Relaxed crystal structures

HfW3O8 (P3m1), relaxed in HSE06:
{"group": "P3m1", "cell": {"a": 5.705, "c": 4.902}, "sites": [["Hf", "1a", 0, 0, 0.49], ["W", "3d", 0.4814, 0.5186, 0.0158], ["O", "1b", "1/3", "2/3", 0.3032], ["O", "1c", "2/3", "1/3", 0.8233], ["O", "3d", 0.8324, 0.1676, 0.2374], ["O", "3d", 0.1647, 0.8353, 0.7687]]}

Be4WO7 (F-43m), relaxed in HSE06:
{"group": "F-43m", "cell": {"a": 7.575}, "sites": [["W", "4a", 0, 0, 0], ["Be", "16e", 0.3744, 0.3744, 0.3744], ["O", "4c", 0.25, 0.25, 0.25], ["O", "24f", 0.252, 0, 0]]}

Y2WSiO8 (I-4), relaxed in HSE06:
{"group": "I-4", "cell": {"a": 5.031, "c": 10.973}, "sites": [["W", "2a", 0, 0, 0], ["Si", "2d", 0, 0.5, 0.75], ["Y", "2b", 0, 0, 0.5], ["Y", "2c", 0, 0.5, 0.25], ["O", "8g", 0.1508, 0.7327, 0.0811], ["O", "8g", 0.8405, 0.7255, 0.6671]]}
